Relaxed structures: HgIn4P4Se

In HgIn4P4Se, every Hg atom was replaced by Cu, Zn or Cd. Each began in the structure of HgIn4P4Se, and the atoms and the lattice relaxed within its symmetry.

CuIn4P4Se (R3m), relaxed in PBEsol:
{"group": "R3m", "cell": {"a": 4.113, "c": 49.565}, "sites": [["Cu", "3a", 0, 0, 0.0023], ["In", "3a", 0, 0, 0.2037], ["In", "3a", 0, 0, 0.3992], ["In", "3a", 0, 0, 0.6061], ["In", "3a", 0, 0, 0.8014], ["P", "3a", 0, 0, 0.1523], ["P", "3a", 0, 0, 0.5545], ["P", "3a", 0, 0, 0.75], ["P", "3a", 0, 0, 0.957], ["Se", "3a", 0, 0, 0.3465]]}

CuIn4P4Se (R3m), relaxed in HSE06:
{"group": "R3m", "cell": {"a": 4.15, "c": 49.557}, "sites": [["Cu", "3a", 0, 0, 0.0026], ["In", "3a", 0, 0, 0.2039], ["In", "3a", 0, 0, 0.3992], ["In", "3a", 0, 0, 0.6064], ["In", "3a", 0, 0, 0.8015], ["P", "3a", 0, 0, 0.1522], ["P", "3a", 0, 0, 0.5544], ["P", "3a", 0, 0, 0.7499], ["P", "3a", 0, 0, 0.9563], ["Se", "3a", 0, 0, 0.3466]]}
